Relaxed structures: Zn0.4375Cd0.5625Se/Zn0.625Cd0.3125Mg0.0625Se on InP(001)

Each layer is strained to the substrate's lattice, and an alloy is one quasirandom cell.

Bulk Zn0.625Cd0.3125Mg0.0625Se, strained in its (001) plane (Zn0.625Cd0.3125Mg0.0625Se), relaxed in r2SCAN+rVV10:
{"group": "Pm", "cell": {"a": 8.323, "b": 8.323, "c": 11.423, "beta": 90.0}, "sites": [["Cd", "1a", 0.2465, 0, 0.8064], ["Cd", "1a", 0.7579, 0, 0.3177], ["Cd", "1b", 0.7526, 0.5, 0.8071], ["Cd", "2c", 0.4962, 0.2552, 0.0655], ["Mg", "1a", 0.7546, 0, 0.8079], ["Se", "1a", 0.0159, 0, 0.1823], ["Se", "1a", 0.4873, 0, 0.199], ["Se", "1a", 0.5061, 0, 0.6733], ["Se", "1a", 0.9937, 0, 0.6686], ["Se", "1b", 0.0132, 0.5, 0.676], ["Se", "1b", 0.4853, 0.5, 0.6806], ["Se", "1b", 0.5003, 0.5, 0.2094], ["Se", "1b", 0.9999, 0.5, 0.1929], ["Se", "2c", 0.2363, 0.2642, 0.9348], ["Se", "2c", 0.248, 0.2495, 0.4362], ["Se", "2c", 0.7507, 0.2639, 0.4458], ["Se", "2c", 0.7638, 0.2443, 0.943], ["Zn", "1a", 0.2457, 0, 0.3178], ["Zn", "1b", 0.2452, 0.5, 0.3184], ["Zn", "1b", 0.2452, 0.5, 0.8067], ["Zn", "1b", 0.7549, 0.5, 0.3184], ["Zn", "2c", 0.0035, 0.2533, 0.5575], ["Zn", "2c", 0.0038, 0.2544, 0.0678], ["Zn", "2c", 0.4955, 0.2532, 0.558]]}

A superlattice of the two layers (22 Cd, 1 Mg, 48 Se and 25 Zn atoms), relaxed in r2SCAN:
96
Lattice="8.3226 0 0 0 8.3226 0 0 0 34.9349" pbc="T T T"
Zn 0.038 0.037 0.723
Zn 0.034 4.117 0.706
Cd 4.11 4.103 0.745
Cd 4.115 0.045 0.766
Se 6.359 0.002 2.114
Se 6.36 4.156 2.124
Se 1.954 0.111 2.247
Se 1.941 4.032 2.26
Zn 2.002 2.055 3.719
Cd 6.296 2.069 3.73
Cd 2.02 6.243 3.709
Cd 6.31 6.251 3.718
Se 4.032 2.076 5.094
Se 4.162 6.236 5.232
Se 0.112 1.961 5.27
Se 0.004 6.356 5.398
Zn 0.034 0.037 6.797
Cd 4.108 0.043 6.784
Cd 0.033 4.118 6.761
Cd 4.098 4.109 6.775
Se 6.351 0.121 8.201
Se 1.954 0.001 8.332
Se 6.242 4.044 8.295
Se 2.051 4.162 8.427
Zn 2.018 2.06 9.709
Zn 6.317 2.06 9.7
Zn 2.008 6.263 9.715
Cd 6.314 6.267 9.702
Se 4.167 2.064 10.914
Se 4.046 6.241 11.041
Se 0.005 2.088 11.156
Se 0.118 6.231 11.279
Zn 0.036 0.035 12.544
Cd 4.117 0.039 12.561
Zn 0.034 4.122 12.599
Cd 4.113 4.106 12.569
Se 6.352 0.003 13.925
Se 6.339 4.16 13.996
Se 1.963 0.116 14.053
Se 1.973 4.04 14.127
Cd 2.049 6.273 15.548
Zn 2.042 2.039 15.557
Cd 6.275 2.046 15.573
Cd 6.284 6.279 15.561
Se 4.04 1.957 16.984
Se 0.121 1.966 17.07
Se 4.162 6.364 17.119
Se 0.007 6.354 17.204
Zn 4.122 0.04 18.547
Cd 4.115 4.118 18.498
Zn 0.043 0.04 18.585
Cd 0.049 4.118 18.567
Se 6.231 0.135 19.86
Se 2.097 0.01 19.996
Se 6.224 4.057 20.048
Se 2.105 4.16 20.181
Zn 2.094 2.045 21.432
Zn 6.237 2.05 21.408
Zn 2.095 6.284 21.417
Cd 6.24 6.308 21.406
Se 4.173 2.066 22.773
Se 8.319 2.067 22.758
Se 0.12 6.25 22.863
Se 4.052 6.251 22.877
Zn 0.029 0.031 24.144
Zn 4.138 0.03 24.15
Zn 0.029 4.126 24.15
Zn 4.137 4.126 24.156
Se 6.244 8.27 25.414
Se 2.085 0.114 25.494
Se 2.084 4.042 25.548
Se 6.244 4.213 25.463
Zn 2.096 2.045 26.986
Cd 6.237 2.054 26.982
Cd 2.093 6.267 26.988
Mg 6.234 6.276 26.987
Se 0.122 1.971 28.425
Se 4.048 1.975 28.463
Se 4.217 6.359 28.545
Se 8.27 6.363 28.505
Zn 0.034 0.033 29.93
Cd 0.041 4.14 29.899
Zn 4.126 0.033 29.975
Cd 4.123 4.139 29.962
Se 6.265 0.131 31.256
Se 2.054 8.32 31.369
Se 6.272 4.064 31.457
Se 2.05 4.177 31.565
Zn 2.037 2.042 32.788
Zn 6.298 2.044 32.798
Zn 2.038 6.294 32.815
Cd 6.305 6.316 32.815
Se 4.163 2.056 34.03
Se 0.011 2.057 34.225
Se 4.052 6.253 34.171
Se 0.129 6.257 34.36
